Relaxed point defects in CsK7Si8 (P23)

Each is one defect in a periodic cell, named by the atoms that it adds and removes. Nearby atoms may have rearranged, and its site needn't be the most stable one. Unless it was free, the lattice is the bulk crystal's, which may come from another functional.

Cs in place of one Si atom (Cs5K28Si31, charge +3), relaxed in r2SCAN+rVV10:
64
Lattice="12.6582 0 0 0 12.6582 0 0 0 12.6582" pbc="T T T"
Si 11.771 11.842 0.721
Si 0.882 0.817 0.767
K 4.289 1.713 0.802
Si 3.928 5.377 0.824
Si 8.694 7.22 0.833
K 8.37 10.872 0.834
Si 10.354 5.499 1.023
Si 2.195 7.025 1.041
K 0.721 4.051 1.307
K 2.085 10.548 1.714
K 11.765 8.443 1.773
K 10.433 2.046 2.012
K 7.09 4.463 2.04
K 5.674 8.012 2.018
Si 7.026 0.889 2.332
Si 5.528 11.604 2.428
K 1.903 0.556 4.127
Si 5.385 0.706 4.063
K 2.913 8.457 4.075
Si 7.284 11.888 4.05
Cs 4.126 4.001 4.151
Cs 8.423 8.542 4.213
K 10.849 11.78 4.155
K 10.081 5.448 4.477
Cs 0.984 5.787 4.501
Si 11.854 8.608 5.333
Si 11.903 2.474 5.428
K 8.053 2.025 5.527
Si 7.04 5.367 5.557
Si 5.412 7.111 5.559
Si 0.85 10.346 5.59
K 4.762 10.697 5.762
Si 1.011 2.476 6.913
Si 11.645 10.177 7.129
K 4.665 2.04 7.209
Si 0.772 8.535 7.161
K 8.111 10.481 7.244
Si 11.87 3.887 7.267
Si 5.36 5.41 7.259
Si 7.098 7.074 7.261
K 10.49 7.143 8.191
K 2.128 5.541 8.346
K 1.811 11.743 8.416
K 10.799 0.593 8.496
Si 7.316 0.677 8.623
Cs 8.455 4.068 8.634
Cs 4.107 8.52 8.656
Si 5.399 11.89 8.75
Si 5.688 0.996 10.355
Si 7.147 11.698 10.373
K 2.271 2.094 10.56
K 10.465 10.435 10.626
K 5.503 4.594 10.7
K 7.152 8.076 10.685
K 11.799 4.265 10.838
K 0.752 8.425 10.92
Si 0.801 11.842 11.65
Si 11.831 0.957 11.735
Si 2.316 5.634 11.705
Si 10.357 7.008 11.77
K 8.438 1.758 11.877
K 4.34 10.947 11.865
Si 8.648 5.339 11.988
Si 3.951 7.334 12.065

Cs in place of one Si atom (Cs5K28Si31, charge -1), relaxed in r2SCAN+rVV10:
64
Lattice="12.6582 0 0 0 12.6582 0 0 0 12.6582" pbc="T T T"
Si 0.843 0.818 0.807
K 4.22 1.757 0.79
Si 3.997 5.388 0.785
Si 8.674 7.293 0.753
K 8.417 10.931 0.816
Si 11.792 11.778 0.888
Si 10.325 5.564 0.975
Si 2.309 7.09 0.952
K 0.722 4.163 1.459
K 11.865 8.398 1.758
K 7.15 4.538 2.047
K 5.635 8.125 2.002
K 2.113 10.683 2.062
K 10.541 2.049 2.234
Si 7.043 0.961 2.316
Si 5.553 11.682 2.335
Si 5.388 0.723 4.031
Si 7.285 11.904 3.985
Cs 4.195 4.026 4.151
K 2.609 7.971 4.178
Cs 8.596 8.555 4.163
K 1.684 0.797 4.298
K 10.915 11.878 4.351
K 10.266 5.35 4.591
Cs 0.985 5.26 4.95
Si 12.021 8.51 5.263
Si 7.103 5.468 5.485
Si 5.485 7.227 5.474
K 8.156 2.005 5.56
Si 11.674 2.402 5.57
Si 0.933 10.33 5.575
K 4.626 10.686 5.622
Si 1.041 2.494 7.006
Si 0.856 8.476 7.115
Si 11.708 10.09 7.063
K 4.458 2.066 7.2
Si 5.407 5.523 7.174
Si 7.169 7.166 7.177
K 8.118 10.586 7.195
Si 11.79 3.896 7.461
K 10.617 7.053 8.099
K 11.001 0.753 8.342
K 2.057 5.421 8.308
K 1.689 11.866 8.354
Cs 8.454 4.086 8.536
Cs 4.097 8.519 8.57
Si 7.235 0.717 8.665
Si 5.347 11.893 8.712
Si 5.574 0.946 10.381
K 2.029 2.056 10.434
Si 7.07 11.684 10.371
K 10.492 10.521 10.534
K 5.493 4.534 10.598
K 7.174 8.111 10.566
K 11.767 4.175 10.823
K 0.78 8.382 10.844
Si 2.352 5.602 11.695
Si 10.356 7.061 11.708
Si 11.75 0.798 11.813
K 8.437 1.773 11.842
Si 0.785 11.746 11.775
Si 8.635 5.408 11.92
Si 4.044 7.271 11.945
K 4.219 10.885 11.852

Cs in place of one Si atom (Cs5K28Si31, charge -3), relaxed in r2SCAN+rVV10:
64
Lattice="12.6582 0 0 0 12.6582 0 0 0 12.6582" pbc="T T T"
Si 3.677 5.4 0.66
K 4.303 1.719 0.797
Si 2.073 7.194 0.781
K 8.407 10.765 0.826
Si 11.887 11.756 0.783
Si 0.887 0.896 0.883
Si 8.633 7.093 0.95
Si 10.172 5.239 1.234
K 0.672 4.265 1.74
K 2.126 10.492 2.041
K 7.028 4.443 2.065
K 5.437 7.952 2.065
K 11.755 8.322 2.109
K 10.494 2.032 2.155
Si 7.111 0.887 2.344
Si 5.597 11.632 2.371
Si 5.396 0.715 4.018
Cs 4.017 4.07 4.071
Cs 8.445 8.465 4.125
Si 7.273 11.882 4.073
K 1.784 0.791 4.208
K 10.905 11.841 4.241
K 10.401 5.412 4.506
K 2.039 7.19 4.459
Si 0.666 4.093 5.34
Si 11.929 8.769 5.41
Si 1.039 10.377 5.442
K 4.53 10.5 5.45
K 8.129 2.079 5.494
Si 11.744 2.301 5.51
Si 7.057 5.364 5.49
Si 5.376 7.066 5.465
Si 1.002 2.403 7.01
K 4.591 2.104 7.148
Si 11.795 10.439 7.12
Si 11.853 3.978 7.234
Si 5.375 5.412 7.208
Si 7.09 7.093 7.155
Si 0.831 8.758 7.218
K 8.121 10.509 7.238
K 10.534 7.193 7.871
K 2 5.564 8.056
K 10.942 0.873 8.337
K 1.839 12.015 8.272
Cs 4.259 8.533 8.505
Cs 8.459 4.119 8.61
Si 7.282 0.729 8.684
Si 5.371 11.929 8.658
Si 5.514 1.045 10.286
K 10.442 10.903 10.422
Si 7.011 11.743 10.4
K 1.418 8.961 10.544
K 2.151 2.278 10.551
K 5.512 4.62 10.668
K 7.286 8.03 10.692
K 11.689 4.061 10.918
Si 2.118 5.74 11.509
Cs 11.385 7.444 11.536
Si 11.841 0.903 11.844
Si 0.945 11.946 11.766
K 8.352 1.812 11.927
Si 8.745 5.308 11.948
Si 3.928 7.298 11.89
K 4.329 10.962 11.931

Cs in place of one Si atom (Cs5K28Si31, charge +2, atomic moments summing to 0.3 μB), relaxed in r2SCAN+rVV10:
64
Lattice="12.6582 0 0 0 12.6582 0 0 0 12.6582" pbc="T T T"
Si 0.886 0.806 0.769
K 4.272 1.72 0.798
Si 3.934 5.372 0.832
Si 8.671 7.218 0.82
K 8.38 10.87 0.84
Si 11.776 11.829 0.751
Si 10.346 5.509 0.991
Si 2.199 7.018 1.034
K 0.707 4.054 1.338
K 11.773 8.423 1.77
K 2.082 10.567 1.81
K 7.091 4.46 2.037
K 5.653 8.04 2.029
K 10.472 2.047 2.069
Si 7.034 0.891 2.317
Si 5.526 11.617 2.415
Si 7.281 11.894 4.038
Si 5.392 0.722 4.051
K 2.812 8.298 4.126
K 1.837 0.64 4.162
Cs 4.146 4.017 4.186
Cs 8.458 8.55 4.203
K 10.868 11.83 4.222
K 10.093 5.406 4.451
Cs 0.923 5.612 4.608
Si 11.898 8.591 5.319
Si 11.782 2.515 5.415
K 8.103 2.007 5.535
Si 7.062 5.392 5.558
Si 5.438 7.139 5.569
Si 0.875 10.352 5.593
K 4.719 10.695 5.719
Si 1.036 2.542 6.937
Si 0.8 8.515 7.144
Si 11.679 10.164 7.121
K 4.649 2.061 7.212
Si 7.142 7.103 7.249
K 8.114 10.498 7.236
Si 11.889 3.872 7.317
Si 5.4 5.445 7.275
K 10.521 7.126 8.154
K 2.157 5.512 8.335
K 10.902 0.66 8.359
K 1.8 11.793 8.399
Si 7.317 0.669 8.638
Cs 8.467 4.056 8.612
Cs 4.11 8.531 8.653
Si 5.387 11.898 8.736
Si 5.673 0.991 10.358
Si 7.116 11.687 10.383
K 2.198 2.089 10.502
K 10.467 10.499 10.581
K 5.499 4.574 10.698
K 7.149 8.087 10.664
K 11.79 4.255 10.825
K 0.745 8.404 10.911
Si 11.824 0.918 11.739
Si 2.324 5.615 11.712
Si 10.329 7.029 11.749
Si 0.803 11.812 11.672
K 8.455 1.744 11.869
K 4.299 10.953 11.867
Si 8.631 5.348 11.965
Si 3.958 7.318 12.059

Cs in place of one Si atom (Cs5K28Si31, charge -2, atomic moments summing to 0.4 μB), relaxed in r2SCAN+rVV10:
64
Lattice="12.6582 0 0 0 12.6582 0 0 0 12.6582" pbc="T T T"
Si 3.695 5.406 0.682
K 4.283 1.72 0.793
Si 2.094 7.208 0.812
K 8.396 10.767 0.832
Si 11.887 11.748 0.776
Si 0.88 0.882 0.883
Si 8.647 7.125 0.909
Si 10.174 5.265 1.207
K 0.672 4.27 1.758
K 7.032 4.465 2.038
K 5.457 7.965 2.072
K 11.752 8.317 2.098
K 2.117 10.501 2.064
K 10.48 2.037 2.151
Si 7.07 0.87 2.331
Si 5.565 11.614 2.375
Si 5.368 0.704 4.018
Cs 4.017 4.06 4.076
Cs 8.446 8.457 4.108
Si 7.249 11.874 4.067
K 1.778 0.795 4.227
K 10.882 11.838 4.243
K 10.4 5.397 4.493
K 2.023 7.167 4.484
Si 0.67 4.088 5.359
Si 11.906 8.739 5.424
K 8.122 2.079 5.468
Si 11.746 2.302 5.537
Si 7.05 5.369 5.474
Si 5.371 7.076 5.46
Si 1.008 10.361 5.477
K 4.533 10.502 5.48
Si 1.007 2.406 7.037
K 4.623 2.097 7.141
Si 7.094 7.098 7.139
Si 11.794 10.429 7.117
Si 5.379 5.423 7.202
Si 0.81 8.725 7.236
K 8.136 10.49 7.226
Si 11.857 3.985 7.253
K 10.502 7.147 7.864
K 2.012 5.56 8.073
K 10.946 0.886 8.349
K 1.861 12.014 8.271
Cs 4.257 8.524 8.511
Cs 8.448 4.111 8.597
Si 5.398 11.912 8.644
Si 7.307 0.715 8.667
Si 5.545 1.025 10.277
K 10.434 10.928 10.419
Si 7.03 11.736 10.394
K 2.151 2.282 10.551
K 1.457 8.97 10.55
K 5.518 4.633 10.669
K 7.26 8.04 10.68
K 11.711 4.07 10.934
Si 2.121 5.76 11.538
Cs 11.381 7.494 11.481
Si 11.843 0.9 11.844
Si 0.951 11.94 11.753
K 8.353 1.837 11.928
Si 8.763 5.332 11.913
Si 3.94 7.303 11.907
K 4.34 10.964 11.927

K in place of one Si atom (Cs4K29Si31, charge +1, atomic moments summing to 0.7 μB), relaxed in r2SCAN+rVV10:
64
Lattice="12.6582 0 0 0 12.6582 0 0 0 12.6582" pbc="T T T"
Si 0.856 0.784 0.772
K 4.256 1.738 0.808
Si 8.664 7.205 0.822
K 8.382 10.865 0.823
Si 11.769 11.775 0.792
Si 3.967 5.369 0.855
Si 10.333 5.489 0.965
Si 2.227 7.019 1.024
K 0.714 4.089 1.533
K 11.803 8.359 1.747
K 5.634 8.082 2.04
K 2.076 10.572 1.957
K 10.502 2.049 2.093
K 7.085 4.458 2.082
Si 7.077 0.913 2.31
Si 5.544 11.675 2.386
Si 5.414 0.776 4.03
Si 7.279 11.913 4.036
K 1.821 0.712 4.214
Cs 4.01 4.085 4.243
K 2.658 7.973 4.188
Cs 8.543 8.561 4.199
K 10.909 11.858 4.239
K 10.174 5.38 4.454
Si 12.025 8.521 5.24
K 0.813 5.499 5.256
Si 11.868 2.557 5.433
K 8.143 2.03 5.55
Si 7.07 5.416 5.531
Si 5.482 7.202 5.548
Si 0.93 10.333 5.554
K 4.634 10.691 5.627
Si 1.089 2.551 6.921
Si 11.69 10.095 7.03
Si 0.859 8.513 7.132
K 4.609 2.084 7.208
Si 7.186 7.123 7.225
K 8.076 10.517 7.212
Si 5.411 5.504 7.254
Si 11.822 3.843 7.439
K 10.584 7.072 8.114
K 10.98 0.707 8.284
K 2.159 5.456 8.442
K 1.758 11.812 8.367
Cs 8.456 4.069 8.616
Cs 4.135 8.545 8.637
Si 7.296 0.67 8.664
Si 5.356 11.909 8.694
Si 5.625 0.955 10.366
Si 7.055 11.644 10.366
K 2.121 2.048 10.478
K 10.462 10.493 10.531
K 7.147 8.053 10.645
K 5.495 4.53 10.688
K 11.782 4.178 10.862
K 0.751 8.351 10.913
Si 11.791 0.822 11.741
Si 10.296 7.005 11.72
Si 0.8 11.74 11.72
K 8.444 1.711 11.847
Si 2.32 5.544 11.769
K 4.244 10.913 11.874
Si 8.594 5.334 11.972
Si 3.97 7.261 12.026

K in place of one Si atom (Cs4K29Si31, charge +3), relaxed in r2SCAN+rVV10:
64
Lattice="12.6582 0 0 0 12.6582 0 0 0 12.6582" pbc="T T T"
Si 11.77 11.821 0.634
Si 1.003 0.647 0.692
K 4.377 1.729 0.815
K 8.314 10.761 0.814
Si 3.928 5.339 0.888
Si 8.692 7.051 0.999
Si 10.535 5.513 1.112
Si 2.116 6.898 1.106
K 0.838 3.805 1.175
K 11.716 8.561 1.709
K 2.13 10.369 1.801
K 10.474 2.072 1.907
K 6.98 4.333 2.178
K 5.628 7.998 2.194
Si 7.156 0.834 2.311
Si 5.55 11.655 2.442
K 0.288 5.773 3.824
K 1.969 0.558 4.011
Si 5.453 0.841 3.998
K 10.843 11.806 4.073
Si 7.262 11.914 4.113
Cs 3.855 4.174 4.339
Cs 8.445 8.59 4.297
K 2.668 7.959 4.426
K 9.866 5.431 4.52
Si 11.929 2.591 5.234
Si 11.941 8.551 5.285
K 8.121 2.022 5.547
Si 0.862 10.361 5.54
Si 6.948 5.32 5.674
Si 5.469 7.193 5.735
K 4.62 10.748 5.657
Si 1.105 2.66 6.633
Si 11.594 10.175 7.011
Si 11.93 3.996 7.092
K 4.788 2.13 7.17
Si 0.781 8.627 7.201
K 8.026 10.469 7.247
Si 7.215 7.046 7.346
Si 5.375 5.502 7.449
K 10.556 7.143 8.165
K 10.889 0.649 8.345
K 2.12 5.621 8.254
K 1.802 11.746 8.374
Si 7.376 0.66 8.668
Cs 8.517 4.065 8.735
Si 5.376 11.976 8.684
Cs 4.164 8.597 8.799
Si 7.06 11.617 10.344
Si 5.722 1.002 10.367
K 2.357 2.053 10.492
K 10.445 10.462 10.502
K 11.837 4.288 10.822
K 5.534 4.555 10.805
K 7.168 7.922 10.813
K 0.723 8.332 10.963
Si 11.972 0.917 11.64
Si 0.826 11.689 11.59
Si 2.371 5.605 11.719
Si 10.289 6.965 11.846
K 8.521 1.599 11.861
K 4.296 10.992 11.902
Si 8.745 5.152 12.187
Si 3.924 7.348 12.209

K in place of one Si atom (Cs4K29Si31, charge -1, atomic moments summing to 0.8 μB), loosely relaxed in r2SCAN+rVV10:
64
Lattice="12.6582 0 0 0 12.6582 0 0 0 12.6582" pbc="T T T"
Si 3.659 5.403 0.684
K 4.263 1.677 0.784
K 8.44 10.795 0.788
Si 11.912 11.765 0.775
Si 0.861 0.927 0.888
Si 8.65 7.068 0.941
Si 2.075 7.213 0.854
Si 10.077 5.273 1.35
K 0.641 4.274 1.792
K 6.961 4.396 2.048
K 5.457 7.968 2.057
K 11.75 8.466 2.148
K 2.169 10.552 2.051
K 10.481 2.027 2.153
Si 7.087 0.856 2.294
Si 5.598 11.598 2.347
Si 5.385 0.701 3.982
Si 7.272 11.877 4.045
Cs 3.998 4.061 4.101
Cs 8.443 8.451 4.129
K 1.778 0.812 4.224
K 10.881 11.863 4.235
K 2.023 7.172 4.493
K 10.406 5.448 4.609
Si 0.673 4.094 5.365
Si 11.901 8.73 5.425
Si 0.995 10.37 5.427
K 8.124 2.079 5.464
Si 11.752 2.305 5.528
Si 7.037 5.372 5.481
Si 5.369 7.093 5.47
K 4.541 10.516 5.476
Si 1.003 2.405 7.037
K 4.634 2.098 7.132
Si 7.098 7.107 7.142
Si 11.83 10.464 7.068
Si 5.37 5.442 7.212
Si 0.831 8.757 7.211
K 8.151 10.503 7.195
Si 11.852 3.98 7.252
K 10.575 7.173 7.953
K 1.985 5.591 8.069
K 10.931 0.879 8.326
K 1.878 12.001 8.257
Cs 4.226 8.539 8.541
Si 7.329 0.712 8.639
Cs 8.449 4.126 8.595
Si 5.422 11.908 8.611
Si 5.582 0.987 10.273
K 10.531 10.885 10.364
Si 7.063 11.708 10.35
K 2.164 2.277 10.544
K 1.24 8.93 10.575
K 5.49 4.633 10.673
K 7.337 8.027 10.655
K 11.694 4.006 10.81
Si 2.065 5.767 11.564
Si 11.844 0.899 11.826
K 11.427 7.176 11.818
Si 0.987 11.973 11.769
K 8.378 1.806 11.885
Si 8.768 5.31 11.938
Si 3.886 7.311 11.911
K 4.345 10.916 11.869

K in place of one Si atom (Cs4K29Si31, charge -3), relaxed in r2SCAN+rVV10:
64
Lattice="12.6582 0 0 0 12.6582 0 0 0 12.6582" pbc="T T T"
Si 3.611 5.411 0.672
K 4.323 1.683 0.771
Si 2.009 7.203 0.822
K 8.433 10.715 0.799
Si 11.968 11.778 0.757
Si 0.913 0.966 0.864
Si 8.559 7.024 1.022
Si 10.097 5.183 1.378
K 0.623 4.279 1.786
K 2.147 10.493 1.998
K 6.988 4.358 2.147
K 5.425 7.923 2.077
K 11.698 8.379 2.122
K 10.521 2.013 2.153
Si 7.13 0.809 2.312
Si 5.591 11.583 2.364
Si 5.404 0.701 3.982
Cs 3.974 4.053 4.089
Si 7.26 11.839 4.072
K 1.798 0.799 4.169
Cs 8.417 8.406 4.159
K 10.882 11.83 4.188
K 2.011 7.18 4.449
K 10.382 5.416 4.608
Si 0.658 4.095 5.362
Si 11.928 8.757 5.413
Si 1.017 10.396 5.356
K 8.174 2.05 5.467
Si 11.79 2.261 5.523
Si 6.988 5.318 5.542
Si 5.33 7.045 5.513
K 4.516 10.482 5.457
Si 1.053 2.401 7.015
K 4.655 2.111 7.12
Si 11.866 10.49 7.053
Si 7.073 7.074 7.177
Si 0.893 8.814 7.166
K 8.179 10.474 7.24
Si 11.862 3.927 7.262
Si 5.332 5.422 7.284
K 10.615 7.204 7.93
K 1.951 5.624 8.065
K 1.907 12.014 8.248
K 10.974 0.874 8.362
Cs 8.465 4.134 8.647
Cs 4.251 8.549 8.582
Si 5.429 11.924 8.601
Si 7.338 0.717 8.655
Si 5.556 1.025 10.247
K 10.51 10.882 10.409
Si 7.037 11.733 10.373
K 2.164 2.336 10.527
K 1.183 8.932 10.578
K 5.507 4.659 10.732
K 7.391 7.999 10.707
K 11.672 4.054 10.921
Si 2.042 5.789 11.527
Si 11.88 0.919 11.822
K 11.279 7.196 11.806
Si 1.031 12.006 11.753
K 8.384 1.789 11.925
Si 3.854 7.335 11.92
K 4.348 10.916 11.875
Si 8.703 5.229 12.05

K in place of one Si atom (Cs4K29Si31, charge +2, atomic moments summing to 0.3 μB), relaxed in r2SCAN+rVV10:
64
Lattice="12.6582 0 0 0 12.6582 0 0 0 12.6582" pbc="T T T"
Si 0.847 0.799 0.768
K 4.264 1.734 0.811
Si 8.672 7.192 0.827
K 8.361 10.863 0.823
Si 11.758 11.793 0.771
Si 3.958 5.36 0.865
Si 10.346 5.481 0.967
Si 2.212 7.005 1.041
K 0.715 4.075 1.511
K 11.795 8.37 1.745
K 2.076 10.556 1.892
K 5.639 8.067 2.032
K 10.464 2.04 2.054
K 7.073 4.453 2.067
Si 7.062 0.911 2.316
Si 5.533 11.667 2.394
Si 5.396 0.772 4.033
Si 7.266 11.915 4.046
K 1.86 0.651 4.161
Cs 4.005 4.078 4.244
K 2.704 8.06 4.17
Cs 8.504 8.575 4.199
K 10.88 11.815 4.193
K 10.109 5.425 4.377
K 0.821 5.592 5.119
Si 11.988 8.539 5.256
Si 11.859 2.594 5.403
K 8.099 2.029 5.535
Si 7.066 5.392 5.538
Si 5.478 7.176 5.563
Si 0.915 10.332 5.576
K 4.646 10.693 5.642
Si 1.103 2.568 6.937
Si 11.671 10.102 7.053
K 4.662 2.076 7.209
Si 7.184 7.101 7.235
Si 0.835 8.512 7.151
K 8.062 10.498 7.215
Si 5.418 5.473 7.27
Si 11.918 3.837 7.385
K 10.542 7.109 8.156
K 10.899 0.626 8.325
K 1.788 11.77 8.414
K 2.223 5.51 8.47
Cs 8.479 4.063 8.617
Cs 4.155 8.555 8.645
Si 7.318 0.67 8.663
Si 5.372 11.915 8.689
Si 5.643 0.961 10.361
Si 7.065 11.644 10.363
K 2.179 2.054 10.532
K 10.448 10.47 10.577
K 5.505 4.532 10.714
K 7.142 8.038 10.667
K 11.807 4.201 10.894
K 0.753 8.362 10.943
Si 11.795 0.846 11.724
Si 10.306 7 11.726
Si 0.8 11.76 11.711
Si 2.314 5.539 11.778
K 8.433 1.706 11.859
K 4.266 10.92 11.875
Si 8.61 5.321 11.973
Si 3.957 7.259 12.043

K in place of one Si atom (Cs4K29Si31, charge -2, atomic moments summing to 0.4 μB), loosely relaxed in r2SCAN+rVV10:
64
Lattice="12.6582 0 0 0 12.6582 0 0 0 12.6582" pbc="T T T"
Si 3.654 5.391 0.662
K 4.286 1.689 0.789
Si 2.093 7.216 0.848
K 8.441 10.75 0.805
Si 11.946 11.768 0.784
Si 0.895 0.949 0.883
Si 8.656 7.085 0.962
Si 10.084 5.194 1.312
K 0.646 4.282 1.777
K 10.491 2.018 2.136
K 6.965 4.437 2.054
K 5.455 7.945 2.061
K 11.748 8.401 2.103
K 2.16 10.534 2.061
Si 7.089 0.846 2.298
Si 5.592 11.589 2.368
Si 5.387 0.706 3.988
Cs 3.992 4.067 4.095
Cs 8.438 8.456 4.123
Si 7.27 11.879 4.061
K 1.783 0.822 4.203
K 10.884 11.848 4.207
K 10.397 5.43 4.543
K 2.019 7.183 4.475
Si 0.659 4.093 5.363
Si 11.927 8.754 5.4
Si 1.011 10.4 5.429
K 8.136 2.091 5.451
Si 11.755 2.287 5.518
Si 7.022 5.375 5.49
Si 5.351 7.091 5.477
K 4.538 10.514 5.478
Si 1.002 2.406 7.035
K 4.623 2.109 7.13
Si 7.083 7.113 7.148
Si 11.829 10.468 7.064
Si 11.833 3.962 7.243
Si 5.358 5.445 7.226
Si 0.839 8.773 7.202
K 8.153 10.498 7.22
K 10.568 7.185 7.902
K 1.956 5.599 8.077
K 10.926 0.875 8.341
K 1.872 12.014 8.276
Cs 4.23 8.55 8.549
Si 7.314 0.725 8.646
Cs 8.449 4.137 8.6
Si 5.406 11.925 8.615
Si 5.559 1.016 10.267
K 10.51 10.859 10.415
Si 7.041 11.729 10.362
K 2.17 2.293 10.556
K 1.246 8.934 10.585
K 5.516 4.642 10.677
K 7.345 8.013 10.689
K 11.712 4.015 10.862
Si 2.053 5.786 11.552
Si 11.874 0.893 11.828
K 11.367 7.191 11.764
Si 1.018 11.972 11.785
K 8.384 1.801 11.903
Si 3.891 7.308 11.896
K 4.351 10.92 11.894
Si 8.775 5.249 11.967

Si in place of one Cs atom (Cs3K28Si33, charge +1), relaxed in r2SCAN+rVV10:
64
Lattice="12.6582 0 0 0 12.6582 0 0 0 12.6582" pbc="T T T"
K 8.364 10.871 0.744
Si 0.801 0.799 0.8
Si 3.975 5.434 0.806
Si 8.594 7.164 0.818
Si 11.738 11.76 0.793
K 4.198 1.862 0.944
Si 2.275 7.119 0.888
Si 10.335 5.519 0.966
K 11.843 8.376 1.667
K 0.954 4.198 1.864
K 10.512 2.108 2.04
K 5.464 8.12 2.033
K 6.948 4.398 2.095
K 2.045 10.51 2.107
Si 7.122 0.885 2.26
Si 5.546 11.701 2.326
Si 5.439 0.818 3.963
Cs 8.671 8.634 4.045
Si 7.262 11.898 4.006
K 1.866 0.955 4.19
K 10.982 11.887 4.201
K 2.096 6.953 4.404
K 10.726 5.463 4.451
Si 4.964 4.978 4.965
Si 11.994 8.575 5.285
Si 0.815 3.973 5.431
K 8.125 2.038 5.463
Si 11.704 2.33 5.544
Si 7.247 5.505 5.489
Si 5.498 7.258 5.496
Si 0.964 10.334 5.518
K 4.45 10.737 5.457
K 4.413 2.1 6.942
Si 11.699 10.233 7.005
Si 0.897 2.273 7.115
K 8.101 10.72 7.121
Si 5.501 5.502 7.246
Si 7.169 7.17 7.161
Si 0.821 8.596 7.167
Si 11.901 4.01 7.261
K 2.042 5.467 8.121
K 10.724 7.123 8.101
K 10.88 0.755 8.359
K 1.671 11.843 8.378
Si 7.176 0.82 8.598
Cs 4.056 8.673 8.629
Si 5.289 12 8.569
Cs 8.635 4.054 8.66
Si 7.005 11.694 10.227
Si 5.523 0.962 10.335
K 2.113 2.045 10.511
K 10.493 10.491 10.484
K 5.465 4.449 10.721
K 7.122 8.098 10.716
K 0.752 8.361 10.876
K 11.889 4.203 10.981
Si 11.765 0.796 11.734
Si 2.331 5.543 11.699
Si 10.232 7.004 11.699
K 8.386 1.67 11.833
Si 0.801 11.737 11.76
Si 4.009 7.261 11.89
K 4.206 10.977 11.885
Si 8.58 5.28 11.993

Si in place of one Cs atom (Cs3K28Si33, charge -1, atomic moments summing to 0.8 μB), relaxed in r2SCAN+rVV10:
64
Lattice="12.6582 0 0 0 12.6582 0 0 0 12.6582" pbc="T T T"
Si 0.876 0.821 0.725
Si 11.827 11.763 0.708
Si 3.964 5.493 0.771
K 8.408 10.816 0.758
Si 2.248 7.147 0.896
Si 8.621 7.166 0.896
K 4.258 1.954 1.036
Si 10.358 5.51 1.005
K 11.838 8.311 1.763
K 0.994 4.254 1.949
K 10.552 2.148 2.009
K 2.099 10.449 1.986
K 5.517 8.111 2.086
Si 7.173 0.913 2.259
Si 5.618 11.702 2.297
K 6.755 4.506 2.414
Si 7.376 11.862 3.936
Si 5.535 0.75 4
K 1.943 0.682 4.083
K 10.976 11.824 4.146
Cs 8.594 8.557 4.202
K 10.293 5.535 4.436
K 2.371 6.977 4.459
Si 2.566 3.66 5.195
Si 0.342 4.397 5.32
Si 12.041 8.558 5.295
K 4.632 10.59 5.442
K 8.196 2.046 5.495
Si 11.733 2.348 5.454
Si 1.039 10.294 5.465
Si 5.597 7.22 5.559
Si 7.196 5.449 5.658
Si 1.107 2.473 6.784
K 4.87 2.281 6.941
Si 11.764 10.288 6.959
K 8.108 10.617 7.124
Si 0.851 8.634 7.187
Si 11.876 3.897 7.348
Si 5.521 5.625 7.337
Si 7.308 7.248 7.265
K 10.676 7.117 8.009
K 2.148 5.548 8.073
K 1.85 11.884 8.23
K 11.038 0.776 8.303
Cs 4.207 8.659 8.556
Si 5.399 12.049 8.555
Si 7.362 0.768 8.654
Cs 8.537 4.171 8.692
Si 5.635 1.018 10.31
Si 7.036 11.681 10.279
K 10.486 10.521 10.428
K 2.215 2.137 10.463
K 5.471 4.574 10.667
K 7.146 8.013 10.666
K 0.758 8.401 10.835
K 11.885 4.258 11.009
Si 0.853 11.808 11.633
Si 11.805 0.851 11.699
Si 2.319 5.616 11.673
Si 10.211 6.985 11.738
K 8.403 1.723 11.86
Si 3.976 7.349 11.895
K 4.255 11.026 11.85
Si 8.551 5.265 12.106

Si in place of one Cs atom (Cs3K28Si33, charge -3), relaxed in r2SCAN+rVV10:
64
Lattice="12.6582 0 0 0 12.6582 0 0 0 12.6582" pbc="T T T"
Si 4.047 5.655 0.662
Si 2.38 7.333 0.725
K 8.328 10.952 0.726
Si 0.761 0.738 0.816
Si 8.633 7.248 0.764
Si 11.688 11.714 0.908
Si 10.296 5.539 1.024
K 0.883 4.422 1.518
K 3.968 2.233 1.566
K 11.908 8.323 1.646
K 5.578 8.247 1.995
K 2.064 10.561 2.121
K 10.543 2.147 2.193
Si 7.066 1.009 2.314
Si 5.549 11.779 2.292
K 6.753 4.653 2.472
Si 7.391 11.845 3.863
Si 5.527 0.684 4.113
Cs 8.823 8.526 4.093
K 1.795 0.793 4.347
Si 2.545 4.033 4.255
K 2.543 7.172 4.303
K 10.97 11.843 4.313
K 11.044 5.361 4.548
Si 12.172 8.544 5.222
K 4.627 10.588 5.443
K 8.055 2.15 5.53
Si 5.803 7.274 5.459
Si 1.097 10.314 5.547
Si 0.852 3.499 5.648
Si 7.52 5.612 5.605
Si 11.53 2.161 5.869
K 4.34 2.449 6.709
Si 11.802 10.159 6.983
Si 0.93 8.535 7.136
K 8.031 10.75 7.071
Si 5.729 5.645 7.191
Si 7.433 7.363 7.239
Si 11.984 4.014 7.395
Si 0.709 2.026 7.511
K 2.282 5.441 7.749
K 10.72 7.11 7.966
Cs 4.268 8.641 8.42
K 1.717 11.736 8.434
K 10.668 0.632 8.583
Si 7.118 0.923 8.623
Cs 8.642 4.168 8.627
Si 5.241 12.107 8.564
Si 6.985 11.746 10.203
Si 5.494 1.002 10.381
K 2.161 1.993 10.621
K 5.463 4.53 10.569
K 7.199 8.03 10.56
K 10.406 10.361 10.554
K 0.785 8.364 10.668
K 11.925 4.179 10.892
Si 2.419 5.727 11.547
Si 10.272 6.919 11.675
Si 4.096 7.44 11.705
Si 11.633 0.753 11.849
Si 0.641 11.678 11.774
K 8.248 1.791 11.908
K 4.167 11.042 11.868
Si 8.541 5.284 12.066
